Monoclinic V10Mn from first principles

The starting structure is a guess, made by putting other elements into another crystal's structure, and relaxing or resizing it with learned potentials.

Method
Structure relaxed by r2SCAN in our DFT code. Also run on that structure: the hybrid HSE06 (our DFT code). Relaxed separately: PBEsol (our DFT code) and the machine-learned potential SevenNet-l3i5.

Computing times, on virtual CPUs of a shared AMD EPYC server
Method | k-points | One run
r2SCAN (our DFT code) | 9×9×7 | 88 s on 2 CPUs
r2SCAN (VASP) | 9×9×7 | not given
PBEsol (our DFT code) | 9×9×7 | 97 s on 1 CPU
OFR2 (VASP) | 9×9×7 | not given
r2SCAN+rVV10 (our DFT code) | 9×9×7 | 71 s on 2 CPUs
HSE06 (our DFT code) | 9×9×7 | 79 s on 16 CPUs
SevenNet-l3i5 | n/a | under 1 s on 1 CPU
One run is the wall time to compute the 11-atom cell from scratch, at fixed geometry with those k-points, plus any analysis of its bands, orbitals and charges, which differs between methods.

The properties listed below are for a state with no moment on Mn. The formation energy's elemental references include antiferromagnetic fcc Mn. HSE06 tends to make a metal's bands too wide and its moments too large, so a GGA is often nearer to measurement. The density of states is a broadened average over interpolated bands, and can be 20% or more from the value at the Fermi level itself.

Structure
Monoclinic, C2/m (No. 12), with a = 13.920 Å, b = 4.160 Å, c = 4.911 Å, β = 90.2°
V 4i (0.0887, 0, 0.561), 4i (0.1775, 0, 0.093), 4i (0.2738, 0, 0.635), 4i (0.3620, 0, 0.181), 4i (0.5434, 0, 0.266)
Mn 2a (0, 0, 0)

Properties
Property | Method and value
Formation energy (eV/atom) | r2SCAN gives −0.031, PBEsol gives −0.069, SevenNet-l3i5 gives −0.061
Volume per atom (Å³) | r2SCAN gives 12.93, PBEsol gives 12.63, SevenNet-l3i5 gives 13.25
Bulk modulus (GPa) | PBEsol gives 207, SevenNet-l3i5 gives 181
Density of states within 0.4 eV of E_F (states/eV per atom) | r2SCAN gives 1.36, HSE06 gives 1.08, PBEsol gives 1.39
Shear modulus (GPa) | PBEsol gives 40, SevenNet-l3i5 gives 52
Debye temperature from elasticity (K) | PBEsol gives 352, SevenNet-l3i5 gives 404
Highest phonon at Γ (cm⁻¹) | PBEsol gives 278, SevenNet-l3i5 gives 230

It has no band gap in r2SCAN, and the states at the Fermi level are mainly V d. It has none in HSE06 either.

Stability
At 0 K, PBEsol finds no imaginary vibration at the zone centre.